Relaxed point defects in TlInSeS (R3m)

Each is one defect in a periodic cell, named by the atoms that it adds and removes. Nearby atoms may have rearranged, and its site needn't be the most stable one. Unless it was free, the lattice is the bulk crystal's, which may come from another functional.

In in place of one Tl atom (In13S12Se12Tl11, charge +2), relaxed in r2SCAN+rVV10:
48
Lattice="-7.865 2.2704 -7.5325 -1.9663 -7.9465 -7.5325 -9.8313 1.1352 7.5325" pbc="T T T"
In -9.811 -3.421 -11.699
Se -9.817 -5.668 -10.208
Se -6.001 -5.614 -10.023
Se -11.808 -2.398 -10.015
Se -7.859 -2.392 -10.022
Tl -11.736 -4.62 -7.557
Tl -9.784 -1.341 -7.607
Tl -15.485 -4.722 -7.525
Tl -7.957 -4.597 -7.458
In -19.48 -4.439 -7.47
Tl -4.079 -4.354 -7.53
Tl -5.823 -1.361 -7.534
S -3.675 -6.877 -5.887
S -7.788 0.241 -5.871
S -17.722 -3.419 -5.766
S -11.734 0.028 -5.562
S -6.071 -3.508 -5.234
S -13.649 -3.431 -5.207
S -8.044 -6.795 -5.129
S -9.907 -3.57 -5.137
In -9.721 1.193 -4.292
In -5.901 1.155 -4.162
In -11.744 -2.141 -4.016
In -13.61 1.11 -4.034
In -15.557 -2.171 -3.884
In -3.979 -2.295 -3.811
In -13.796 -5.724 -3.716
In -6.122 -5.621 -3.736
In -7.927 -2.483 -3.749
In -9.963 -5.751 -3.599
Se -9.774 -0.99 -2.592
Se -11.64 2.244 -2.597
Se -6.015 -1.084 -2.478
Se -13.606 -1.039 -2.378
Se -7.984 -4.604 -2.087
Se -2.046 -1.184 -2.115
Se -11.877 -4.692 -1.88
Se -15.911 2.286 -1.86
Tl -4.087 0.147 -0.07
Tl -5.883 -3.401 -0.044
Tl -9.859 -3.105 0.014
Tl -7.908 0.094 -0.031
Tl -11.697 0.061 0.056
S -11.859 -2.19 2.233
S -13.722 1.042 2.23
S -7.831 -2.154 2.326
S -9.869 1.11 2.486
In -9.886 -1.141 3.82
